Relaxed structures: amorphous SiO2/HfO2 with an oxide layer of 50% Ga and 50% Ge

Each slab has the added oxide between SiO2 below and HfO2 above. Learned potentials melted, quenched and relaxed it. DFT then relaxed only its middle, for up to 12 steps.

A slab (Ga4Ge4Hf24O110Si24), relaxed in r2SCAN:
166
Lattice="10.5 0 0 0 10.5 0 0 0 29" pbc="T T F"
O 6.418 1.572 5.386
O 6.151 4.342 5.412
O 4.098 6.416 5.387
O 1.29 6.825 5.431
O 9.166 7.465 5.531
O 8.534 3.008 5.559
O 7.341 9.453 5.693
O 0.769 2.7 5.958
Si 6.956 3.012 5.955
O 10.021 4.987 6.021
Si 5.498 5.743 6.019
O 6.619 6.899 5.963
O 4.811 10.078 5.951
Si 6.309 0.128 6.145
Si 2.75 7.057 6.126
Si 10.364 6.546 6.161
Si 7.791 7.989 6.246
O 2.642 0.963 6.416
Si 9.867 3.431 6.366
O 2.774 8.665 6.357
Si 3.431 10.082 6.78
Si 2.055 2.389 6.914
O 3.116 3.634 6.934
O 5.06 5.32 7.526
O 2.64 6.227 7.52
O 6.863 2.955 7.589
O 6.517 0.387 7.73
O 10.346 6.828 7.772
O 9.66 3.035 7.941
Si 3.524 4.917 7.879
O 8.091 8.083 7.853
O 3.594 10.123 8.386
O 1.585 2.335 8.472
Si 6.589 1.735 8.616
Si 9.029 7.041 8.693
O 8.13 5.674 8.866
O 5.121 2.289 9.098
Si 0.202 2.757 9.166
Si 6.604 5.875 9.379
O 3.266 4.753 9.462
O 5.852 7.188 9.496
O 7.468 1.523 10.009
O 0.223 4.147 9.998
Si 3.598 10.329 9.986
O 6.263 4.545 10.196
O 9.258 7.473 10.178
O 10.496 1.586 10.275
O 2.983 1.325 10.383
Si 4.521 1.85 10.533
O 5.072 0.264 10.584
O 2.038 6.901 10.697
Si 2.929 5.557 10.85
O 2.96 9.202 10.882
O 8.126 9.67 10.992
O 0.361 9.107 11.085
Si 9.315 8.634 11.266
Si 7.716 0.687 11.431
Si 1.753 8.33 11.442
O 4.741 2.984 11.637
Si 0.469 4.384 11.581
Si 5.425 4.462 11.587
O 4.33 5.658 11.641
O 2.04 4.599 11.802
Si 0.028 1.585 11.907
O 10.087 5.645 12.01
O 9.06 1.083 12.297
O 0.06 3.108 12.461
O 6.615 0.895 12.6
O 1.223 0.784 12.67
O 9.12 7.947 12.733
O 6.438 4.635 12.787
O 1.718 8.156 13.032
Si 9.58 6.495 13.254
O 8.432 5.714 14.094
Ge 1.948 0.896 14.26
Ga 6.786 1.087 14.39
O 0.249 6.557 14.426
O 2.95 9.889 14.508
O 3.014 2.181 14.685
Hf 6.663 4.662 14.7
Ge 1.598 7.761 14.719
O 7.394 2.813 14.995
O 4.75 4.625 15.025
O 3.07 6.87 15.032
O 8.366 0.527 15.266
O 5.613 0.095 15.381
O 0.54 1.014 15.381
Ga 9.253 2.252 15.609
O 10.002 3.932 15.736
O 8.989 7.893 15.847
Ge 3.533 5.452 15.911
Ge 4.06 10.079 15.912
Hf 9.248 5.992 16.009
O 1.214 8.69 16.146
O 6.91 6.093 16.249
Ga 8.433 9.515 16.254
O 2.366 4.289 16.432
Ga 3.124 2.52 16.528
O 2.982 0.567 16.892
O 0.525 6.185 17.104
O 4.39 8.848 17.203
Hf 0.866 0.594 17.378
O 4.766 2.533 17.357
O 4.319 5.999 17.429
O 9.6 1.988 17.485
Hf 5.974 7.34 17.587
O 7.199 9.001 17.604
O 9.721 9.704 17.648
O 1.592 2.383 17.798
Hf 0.499 4.139 17.757
O 8.949 5.055 17.767
Hf 0.654 7.946 18.057
O 1.642 9.764 18.696
O 2.28 7.419 19.047
Hf 5.414 2.207 19.1
O 1.773 4.767 19.107
O 7.091 6.834 19.09
O 7.208 0.767 19.162
O 7.13 3.443 19.209
Hf 3.512 9.202 19.179
Hf 8.712 2.077 19.291
Hf 3.416 5.663 19.302
Hf 8.423 9.411 19.262
Hf 8.058 5.191 19.452
O 9.735 7.757 19.547
O 4.697 7.55 19.642
O 4.543 0.417 19.701
O 9.79 3.854 19.735
O 9.769 0.421 19.804
O 4.617 3.993 19.778
O 3.382 2.206 21.392
O 8.632 2.206 21.395
O 3.382 5.708 21.392
O 8.632 5.707 21.395
O 3.382 9.206 21.392
O 8.632 9.204 21.394
O 0.659 2.203 21.595
O 5.911 2.205 21.59
O 0.66 5.703 21.593
O 5.911 5.704 21.589
O 0.66 9.204 21.592
O 5.91 9.206 21.589
Hf 4.799 0.456 21.877
Hf 10.049 0.451 21.879
Hf 4.799 3.956 21.875
Hf 10.047 3.953 21.881
Hf 4.798 7.455 21.875
Hf 10.047 7.453 21.88
Hf 2.135 2.203 22.979
Hf 7.384 2.204 22.98
Hf 2.135 5.702 22.98
Hf 7.385 5.704 22.98
Hf 2.136 9.202 22.979
Hf 7.383 9.204 22.979
O 3.432 0.455 23.349
O 3.43 3.955 23.348
O 0.99 0.452 23.405
O 6.239 0.456 23.402
O 8.681 0.454 23.352
O 0.99 3.953 23.407
O 6.239 3.956 23.403
O 8.68 3.956 23.353
O 0.991 7.453 23.404
O 3.432 7.455 23.351
O 6.24 7.456 23.401
O 8.681 7.455 23.354

A slab (Ga4Ge4Hf24O110Si24), relaxed in r2SCAN:
166
Lattice="10.5 0 0 0 10.5 0 0 0 29" pbc="T T F"
O 2.559 4.74 5.316
O 4.433 6.752 5.33
O 5.259 4.156 5.385
O 10.474 4.151 5.653
Si 4.066 5.213 5.763
O 2.59 8.597 5.762
O 5.133 9.379 5.825
O 5.955 1.586 5.87
O 10.284 9.016 6.04
O 7.864 3.404 6.063
Si 6.244 3.152 6.25
Si 4.122 8.143 6.169
Si 1.242 4.993 6.267
O 0.971 6.608 6.299
O 7.634 10.082 6.327
Si 6.064 0.06 6.484
Si 1.165 8.214 6.47
Si 9.262 3.897 6.728
Si 8.955 9.348 6.966
O 3.843 5.244 7.362
O 9.126 5.378 7.37
O 8.441 7.936 7.54
O 5.896 3.523 7.796
O 1.379 4.453 7.819
O 4.256 7.725 7.767
O 9.848 2.943 7.942
O 5.434 0.229 7.984
O 1.408 8.662 8.003
O 6.817 6.023 8.143
Si 8.358 6.497 8.22
O 9.446 10.3 8.18
Si 3.867 6.323 8.556
Si 0.545 3.571 8.916
Si 6.134 4.733 8.857
O 2.467 6.511 9.257
Si 1.72 7.928 9.41
Si 5.724 0.647 9.499
O 1.522 2.449 9.524
O 7.336 0.766 9.576
O 4.858 5.501 9.563
Si 8.716 10.426 9.695
O 8.697 6.407 9.778
O 7.123 4.193 10.015
O 5.106 2.014 10.116
O 0.094 4.647 10.057
O 0.361 7.5 10.108
O 4.937 10.001 10.325
O 2.623 8.763 10.41
Si 10.1 6.128 10.503
O 8.213 9.076 10.503
O 9.704 0.642 10.768
Si 1.982 2.149 11.057
Si 3.532 9.839 11.133
O 2.566 0.644 11.172
Si 4.718 2.475 11.642
O 8.376 2.664 11.642
O 3.211 3.067 11.584
Si 7.271 3.837 11.583
O 0.634 2.462 11.886
Si 9.671 1.765 11.951
O 5.771 3.574 12.114
O 9.995 6.207 12.091
Si 7.811 8.824 12.066
O 6.999 7.454 12.373
O 7.798 4.914 12.636
O 4.091 9.371 12.587
O 6.837 10.004 12.627
O 4.912 1.282 12.711
O 9.222 8.69 12.917
Si 5.309 10.29 13.177
Si 10.052 7.306 13.269
O 9.626 1.3 13.515
Ge 7.308 6.243 13.601
O 1.051 7.519 13.692
O 8.964 6.602 14.394
O 1.495 2.896 14.501
Ge 10.355 2.332 14.773
O 5.268 10.098 14.771
O 9.368 3.735 15.021
O 6.305 6.128 14.951
O 3.623 4.581 15.197
Ga 1.806 7.494 15.345
Ge 2.744 3.205 15.685
O 3.554 7.331 15.748
Ga 9.582 5.329 15.81
Ga 4.682 5.898 15.835
O 3.824 1.884 15.99
O 0.517 8.791 16.035
O 10.48 1.16 16.066
Ge 6.337 10.217 16.104
O 7.618 0.918 16.151
O 0.629 6.184 16.209
O 7.433 8.826 16.221
Hf 9.375 9.782 16.271
O 1.988 3.239 17.38
O 8.726 5.579 17.45
O 5.658 5.599 17.518
O 5.516 0.195 17.621
O 9.177 2.922 17.844
O 9.222 8.174 17.813
O 5.778 2.824 17.878
O 2.311 8.405 17.93
O 9.315 0.295 17.995
O 2.172 0.705 17.975
Hf 3.966 1.789 17.975
O 2.388 5.978 18.037
Hf 7.268 7.139 17.964
Hf 0.658 7.251 18.04
O 5.418 8.039 18.001
Hf 0.444 1.821 18.129
Hf 7.5 1.858 18.146
Ga 3.775 7.246 18.489
Hf 5.663 4.46 19.239
Hf 9.136 4.488 19.246
O 3.829 3.362 19.317
Hf 2.182 4.526 19.318
Hf 5.565 9.58 19.431
Hf 2.194 9.79 19.406
O 0.478 3.391 19.477
O 7.376 8.557 19.487
Hf 9.178 9.52 19.509
O 7.45 3.4 19.602
O 0.276 5.923 19.618
O 0.471 8.619 19.639
O 7.376 0.611 19.745
O 7.384 5.934 19.653
O 4.049 0.627 19.754
O 0.415 0.671 19.849
O 4.084 5.866 19.832
O 3.856 8.61 19.893
O 2.177 4.774 21.459
O 5.678 4.775 21.459
O 9.18 4.774 21.458
O 2.179 10.023 21.46
O 5.677 10.024 21.46
O 9.18 10.024 21.461
O 2.178 2.049 21.652
O 5.678 2.05 21.655
O 9.176 2.05 21.652
O 2.177 7.301 21.651
O 5.678 7.301 21.654
O 9.178 7.3 21.652
Hf 0.426 0.934 21.942
Hf 3.928 0.934 21.943
Hf 7.427 0.935 21.944
Hf 0.427 6.185 21.941
Hf 3.927 6.186 21.941
Hf 7.427 6.186 21.942
Hf 2.178 3.52 23.042
Hf 5.678 3.521 23.042
Hf 9.178 3.521 23.042
Hf 2.178 8.77 23.043
Hf 5.679 8.771 23.044
Hf 9.179 8.77 23.044
O 0.427 4.815 23.415
O 3.927 4.815 23.415
O 7.43 4.814 23.415
O 0.429 10.065 23.418
O 3.928 10.064 23.418
O 7.428 10.063 23.417
O 0.427 2.373 23.465
O 3.928 2.374 23.468
O 7.427 2.373 23.47
O 0.428 7.622 23.467
O 3.927 7.623 23.467
O 7.428 7.622 23.469

A slab (Ga4Ge4Hf24O110Si24), relaxed in r2SCAN:
166
Lattice="10.5 0 0 0 10.5 0 0 0 29" pbc="T T F"
O 8.712 0.802 5.353
O 3.571 0.845 5.52
O 0.924 1.578 5.468
O 3.072 6.178 5.509
O 9.361 3.34 5.595
O 2.744 3.464 5.609
O 8.337 8.736 5.795
O 6.132 10.405 5.752
Si 9.87 1.815 5.933
O 0.664 5.128 5.917
Si 2.43 1.911 6.037
O 8.807 6.131 6.005
O 4.128 8.732 5.979
Si 7.721 10.218 6.097
Si 2.249 4.91 6.157
Si 9.651 4.77 6.339
Si 4.583 10.281 6.278
Si 3.612 7.319 6.565
Si 8.448 7.494 6.835
O 4.711 6.505 7.444
O 9.931 1.533 7.537
O 7.008 7.413 7.529
O 2.352 7.602 7.575
O 2.51 1.845 7.664
O 7.852 10.403 7.709
O 2.392 4.998 7.782
O 4.439 0.126 7.881
O 9.295 4.494 7.912
O 9.434 7.773 8.113
O 7.606 2.42 8.205
O 6.715 4.896 8.293
Si 6.062 6.389 8.304
Si 8.604 1.15 8.39
Si 2.115 6.365 8.614
Si 3.667 1.329 8.683
Si 7.96 3.932 8.664
O 4.771 2.489 9.059
O 0.672 6.345 9.279
Si 9.966 7.357 9.552
O 3.148 6.531 9.842
O 5.875 6.732 9.872
O 8.617 0.966 10.012
O 3.025 0.715 10.059
O 8.427 3.858 10.214
O 8.805 6.555 10.325
Si 4.673 3.14 10.542
O 10.448 8.564 10.534
O 0.581 3.723 10.736
O 3.19 3.762 10.715
O 5.823 4.209 10.762
Si 5.845 5.773 11.179
Si 9.579 3.718 11.325
Si 3.118 6.514 11.446
Si 3.346 1.08 11.606
O 4.716 1.927 11.621
Si 8.475 1.086 11.668
Si 1.871 3.855 11.699
Si 8.619 6.319 11.925
O 2.018 5.484 12.002
O 2.966 8.019 11.994
O 9.451 2.322 12.104
O 4.53 6.025 12.054
O 7.069 6.05 12.143
Si 9.987 8.903 12.07
O 9.1 10.195 12.115
O 2.133 2.065 12.185
O 9.429 4.979 12.365
O 7.179 1.302 12.603
O 9.149 7.643 12.646
O 3.376 10.441 12.716
Si 3.685 8.902 13.15
O 0.702 9.229 13.085
O 5.26 8.694 13.296
O 1.173 3.75 13.426
O 0.806 6.642 13.93
Ga 1.871 2.051 14.045
Ga 7.244 0.977 14.438
Ge 1.202 8.266 14.434
Ge 0.877 5.074 14.546
O 3.474 2.728 14.633
O 7.187 6.979 14.56
Ge 6.439 8.52 14.613
O 2.915 8.573 14.551
O 7.638 9.72 14.581
O 7.198 4.069 14.746
O 1.016 1.162 15.286
O 8.834 1.632 15.35
Ga 6.646 5.598 15.492
Ga 8.578 3.402 15.55
O 10.066 4.598 15.618
O 5.901 1.334 15.69
Ge 3.528 3.954 15.813
O 2.112 5.012 15.84
O 0.416 8.437 15.923
O 4.93 4.959 16.035
O 5.544 8.521 16.111
Hf 10.368 1.275 16.838
O 7.003 5.828 17.349
Hf 5.063 1.367 17.402
O 3.721 3.196 17.444
O 8.924 3.252 17.461
O 9.046 10.126 17.53
O 3.773 10.227 17.595
O 0.935 2.858 17.671
Hf 10.451 4.704 17.755
O 9.661 6.623 17.759
Hf 10.434 8.602 17.784
O 1.004 10.398 17.794
O 4.3 6.706 17.98
Hf 5.121 8.668 17.962
O 6.202 2.913 18.218
Hf 5.333 4.837 18.177
O 6.22 0.042 18.371
O 1.561 5.079 18.886
O 1.546 8.189 18.926
O 6.818 8.178 18.985
Hf 8.017 6.566 19.06
Hf 2.426 2.986 19.224
Hf 7.889 3.223 19.237
Hf 7.952 10.047 19.189
Hf 2.485 10.287 19.202
Hf 2.802 6.667 19.279
O 3.922 1.497 19.513
O 8.736 1.414 19.64
O 9.32 4.765 19.555
O 6.75 5.001 19.638
O 9.253 8.429 19.637
O 3.951 4.798 19.703
O 3.921 8.533 19.731
O 1.436 1.418 19.79
O 2.79 3.15 21.321
O 8.045 3.168 21.32
O 2.796 6.639 21.327
O 8.048 6.668 21.319
O 2.79 10.162 21.33
O 8.042 10.157 21.328
O 0.067 3.161 21.522
O 5.319 3.159 21.508
O 0.075 6.662 21.519
O 5.321 6.655 21.51
O 0.069 10.158 21.535
O 5.314 10.16 21.524
Hf 4.199 1.411 21.81
Hf 9.456 1.411 21.813
Hf 4.199 4.905 21.805
Hf 9.455 4.914 21.806
Hf 4.207 8.405 21.808
Hf 9.455 8.409 21.817
Hf 1.539 3.157 22.909
Hf 6.784 3.163 22.901
Hf 1.539 6.653 22.911
Hf 6.789 6.659 22.901
Hf 1.54 10.157 22.918
Hf 6.787 10.161 22.909
O 0.388 1.411 23.343
O 2.829 1.41 23.287
O 5.636 1.416 23.334
O 8.075 1.417 23.275
O 0.386 4.911 23.339
O 2.829 4.896 23.281
O 5.634 4.91 23.33
O 8.076 4.918 23.271
O 0.391 8.403 23.348
O 2.831 8.401 23.275
O 5.64 8.406 23.332
O 8.079 8.41 23.284

A slab (Ga4Ge4Hf24O110Si24), relaxed in r2SCAN:
166
Lattice="10.5 0 0 0 10.5 0 0 0 29" pbc="T T F"
O 4.519 5.859 5.264
O 6.736 7.377 5.403
O 4.384 8.617 5.365
O 4.951 3.143 5.598
O 8.844 5.83 5.741
O 5.227 0.574 5.8
Si 5.155 7.275 5.787
O 8.979 3.137 5.94
O 2.621 10.382 6.053
O 0.638 4.596 6.197
Si 4.517 4.554 6.255
Si 8.043 7.101 6.338
Si 4.161 9.939 6.272
O 8.569 0.456 6.446
O 9.036 8.365 6.399
O 1.422 2.11 6.508
Si 9.541 4.578 6.457
Si 5.426 1.963 6.615
O 3.075 4.313 6.948
Si 8.461 1.982 6.962
Si 1.598 0.597 7.088
Si 1.624 3.633 7.062
O 6.899 2.22 7.181
Si 9.264 9.726 7.236
O 0.322 10.137 7.281
O 5.689 4.797 7.362
O 5.017 7.252 7.413
O 7.51 6.721 7.835
O 4.37 9.854 7.911
O 4.508 1.939 7.969
O 9.303 4.631 8.09
Si 6.006 6.187 8.134
O 9.339 2.092 8.343
O 2.257 0.732 8.567
O 1.1 3.578 8.615
O 8.564 9.489 8.703
Si 3.866 0.668 8.753
Si 10.008 3.449 8.975
O 5.84 6.115 9.734
O 6.901 0.75 10.018
Si 7.965 10.175 9.996
O 3.959 0.799 10.352
O 9.929 3.374 10.589
O 1.8 2.302 11.149
O 3.709 5.905 11.194
O 8.685 9.408 11.207
Si 5.307 6.062 11.253
Si 2.751 1.017 11.421
O 1.263 4.898 11.525
O 1.822 10.163 11.506
Si 0.697 3.388 11.624
O 5.928 4.773 12.034
Si 2.38 5.901 12.129
O 1.824 7.44 12.061
O 5.803 7.354 12.116
O 3.952 9.045 12.268
Si 2.343 8.93 12.42
O 6.629 9.799 12.65
O 3.48 1.242 12.844
Si 8.201 9.391 12.759
Si 5.401 8.74 12.883
O 0.254 3.001 13.161
O 8.307 7.897 13.399
Si 6.417 4.439 13.522
O 9.287 10.292 13.542
O 7.859 3.753 13.598
O 2.744 5.341 13.587
O 1.876 9.238 13.938
Ga 3.768 2.364 14.137
O 5.249 3.539 14.311
O 6.497 5.816 14.464
O 5.303 8.745 14.495
Si 0.666 2.662 14.699
Ge 7.89 6.916 14.739
O 2.242 3.054 14.919
O 0.283 1.187 15.207
Ga 8.692 4.148 15.185
O 9.18 5.904 15.168
Ge 9.7 10.316 15.254
O 4.791 1.383 15.431
Si 1.836 8.605 15.42
O 1.656 7.023 15.456
Hf 2.619 5.312 15.591
O 4.218 6.378 15.705
Ga 4.846 10.016 15.689
O 10.388 3.642 15.76
O 8.117 9.977 15.892
O 0.4 9.202 16.066
Ge 5.548 2.883 16.191
O 7.261 3.438 16.231
O 7.086 7.579 16.2
O 3.195 9.197 16.163
O 4.112 3.839 16.642
Ge 5.664 6.55 16.553
O 5.5 10.026 17.431
O 1.903 5.061 17.616
O 6.149 5.322 17.714
Hf 7.627 9.237 17.763
O 5.818 2.401 17.929
O 5.175 7.579 17.929
O 9.057 5.042 17.978
O 9.133 7.867 18.046
O 9.316 10.373 17.988
O 9.103 2.536 18.118
O 1.969 2.567 18.102
O 2.021 7.784 18.104
O 2.023 10.289 18.143
Hf 0.266 3.817 18.264
Hf 3.691 9.041 18.32
Ga 3.448 3.721 18.396
Hf 7.481 3.794 18.395
Hf 0.357 9.099 18.441
O 7.266 0.007 19.382
O 3.843 5.245 19.417
Hf 5.607 1.163 19.539
Hf 2.072 6.365 19.48
Hf 9.028 6.448 19.5
Hf 9.108 1.143 19.571
Hf 2.057 1.18 19.572
Hf 5.637 6.397 19.576
O 3.962 0.016 19.688
O 0.365 5.242 19.707
O 7.247 7.753 19.841
O 3.861 2.549 19.913
O 7.317 5.192 19.898
O 0.323 0.006 19.953
O 0.303 2.549 19.998
O 7.307 2.493 20.034
O 0.297 7.752 20.008
O 3.812 7.77 20.006
O 2.071 6.639 21.64
O 5.564 6.634 21.644
O 9.062 6.636 21.641
O 2.074 1.383 21.665
O 5.566 1.381 21.666
O 9.061 1.381 21.666
O 2.071 3.909 21.85
O 2.073 9.166 21.838
O 5.575 9.164 21.841
O 9.071 9.164 21.839
O 5.566 3.907 21.86
O 9.067 3.906 21.855
Hf 0.319 2.795 22.147
Hf 0.321 8.049 22.118
Hf 3.822 8.047 22.12
Hf 7.321 8.046 22.122
Hf 3.818 2.792 22.152
Hf 7.316 2.793 22.153
Hf 2.074 0.125 23.242
Hf 5.573 0.125 23.245
Hf 9.071 0.125 23.244
Hf 2.07 5.387 23.229
Hf 5.566 5.387 23.236
Hf 9.068 5.387 23.231
O 0.32 1.421 23.617
O 3.82 1.419 23.626
O 7.316 1.421 23.627
O 0.318 6.679 23.59
O 3.816 6.679 23.597
O 7.316 6.68 23.599
O 0.32 4.24 23.665
O 3.815 4.237 23.672
O 7.318 4.24 23.67
O 0.323 9.477 23.656
O 3.824 9.475 23.656
O 7.325 9.476 23.661

A slab (Ga4Ge4Hf24O110Si24), relaxed in r2SCAN:
166
Lattice="10.5 0 0 0 10.5 0 0 0 29" pbc="T T F"
O 10.41 6.859 5.347
O 7.79 6.24 5.356
O 4.939 6.402 5.408
O 6.233 4.165 5.581
O 9.533 4.225 5.687
O 2.525 7.428 5.731
O 0.733 9.463 5.718
O 2.498 0.951 5.896
Si 6.339 5.727 5.912
Si 9.263 5.832 5.939
O 10.414 1.648 6.003
O 7.831 2.153 5.978
O 5.089 1.95 6.14
Si 0.988 7.881 6.067
Si 1.001 0.464 6.344
Si 6.422 2.822 6.449
Si 9.294 2.764 6.412
Si 3.802 6.824 6.523
Si 3.625 1.691 6.808
O 2.949 3.075 7.295
O 6.349 5.993 7.518
O 4.55 7.909 7.488
O 3.467 5.588 7.557
O 9.305 6.053 7.563
O 0.857 7.606 7.669
O 1.061 4.887 7.906
O 0.977 0.293 7.95
O 3.947 0.714 8.041
O 9.174 3.035 8.036
O 6.599 3.22 8.036
O 7.126 8.416 7.993
Si 2.572 4.368 8.169
Si 5.906 7.375 8.223
Si 0.24 6.236 8.299
O 9.079 9.995 8.682
O 6.504 0.295 8.786
Si 7.905 3.385 9.013
Si 7.565 9.588 9.012
Si 0.005 0.022 9.199
Si 4.962 0.473 9.284
O 2.682 3.905 9.706
O 5.624 7.197 9.814
O 8.527 4.669 9.866
O 0.058 6.325 9.888
O 4.636 9.602 10.082
O 10.115 1.209 10.283
O 7.39 2.55 10.323
O 0.974 9.78 10.309
O 4.923 1.683 10.373
O 7.237 9.098 10.538
Si 5.692 8.545 10.734
Si 9.803 5.16 10.762
Si 1.906 3.374 11.041
O 0.394 3.97 11.051
Si 6.04 2.509 11.204
Si 0.757 0.583 11.32
O 1.876 1.76 11.305
O 5.405 3.943 11.621
O 2.817 3.906 12.24
O 9.411 5.841 12.177
O 5.335 8.358 12.263
O 6.417 1.824 12.641
Si 4.255 4.457 12.657
O 4.192 6.059 12.692
O 0.424 0.029 12.779
Si 5.053 7.235 13.394
Ga 10.291 5.912 13.722
O 8.737 1.344 13.757
O 6.481 6.637 13.862
Si 7.276 1.952 13.979
Ga 10.113 9.474 13.96
O 1.269 5.047 14.104
O 4.534 3.896 14.171
O 8.417 8.967 14.321
O 0.292 7.755 14.539
O 7.474 3.503 14.626
O 4.312 7.889 14.635
Ga 9.888 1.647 15.108
O 8.94 5.718 15.068
Hf 7.696 7.374 15.184
O 6.314 1.465 15.258
O 2.158 2.303 15.312
O 0.486 0.13 15.413
O 3.358 10.182 15.538
O 10.091 3.37 15.631
Hf 5.598 3.533 15.733
Hf 1.734 4.193 15.755
Ge 2.144 0.722 16.001
Ge 8.524 4.202 16.089
Ga 4.394 8.8 16.181
Ge 0.126 7.554 16.313
O 6.774 5.141 16.445
O 8.895 0.853 16.453
O 3.347 5.221 16.467
O 0.72 5.953 16.646
O 6.24 7.691 16.632
O 8.991 7.721 16.901
Hf 6.982 0.804 17.183
O 4.744 2.847 17.308
O 7.576 2.828 17.259
O 0.899 8.748 17.375
O 5.323 10.046 17.369
O 3.517 7.796 17.459
O 1.611 0.866 17.713
Si 3.456 6.212 17.736
Ge 6.33 6.313 17.742
Hf 10.129 0.044 17.839
O 1.419 3.644 17.832
O 9.081 4.617 17.781
O 8.204 9.904 18.182
O 4.854 5.701 18.462
Hf 0.345 5.284 18.575
O 2.233 6.252 18.858
O 10.004 1.656 19.005
O 7.44 6.582 18.991
O 6.302 1.341 19.065
Hf 8.478 3.099 19.187
Hf 1.758 2.334 19.297
Hf 4.927 3.036 19.283
Hf 1.536 8.178 19.312
Hf 8.42 8.241 19.331
Hf 4.928 10.226 19.324
O 3.621 1.379 19.41
O 10.254 6.991 19.372
O 10.341 9.436 19.703
O 3.132 3.822 19.826
O 6.726 3.911 19.804
O 3.155 9.272 19.817
O 10.194 3.986 19.92
O 6.587 9.181 19.902
O 1.452 2.741 21.47
O 4.949 2.74 21.47
O 8.45 2.74 21.471
O 1.448 7.99 21.471
O 4.951 7.991 21.474
O 8.45 7.991 21.474
O 1.452 0.016 21.666
O 4.953 0.015 21.666
O 8.45 0.014 21.671
O 1.454 5.266 21.663
O 4.95 5.265 21.667
O 8.451 5.264 21.67
Hf 3.201 4.151 21.955
Hf 6.7 4.152 21.955
Hf 10.202 4.152 21.954
Hf 3.201 9.403 21.955
Hf 6.701 9.401 21.96
Hf 10.201 9.401 21.958
Hf 1.452 1.488 23.053
Hf 4.952 1.486 23.054
Hf 8.451 1.487 23.055
Hf 1.453 6.736 23.053
Hf 4.951 6.736 23.056
Hf 8.452 6.736 23.056
O 3.201 2.78 23.427
O 6.697 2.779 23.426
O 10.202 2.778 23.424
O 3.197 8.03 23.425
O 6.7 8.029 23.431
O 10.201 8.026 23.428
O 3.202 0.339 23.48
O 6.7 0.339 23.485
O 10.202 0.339 23.48
O 3.202 5.589 23.482
O 6.699 5.59 23.48
O 10.204 5.586 23.479
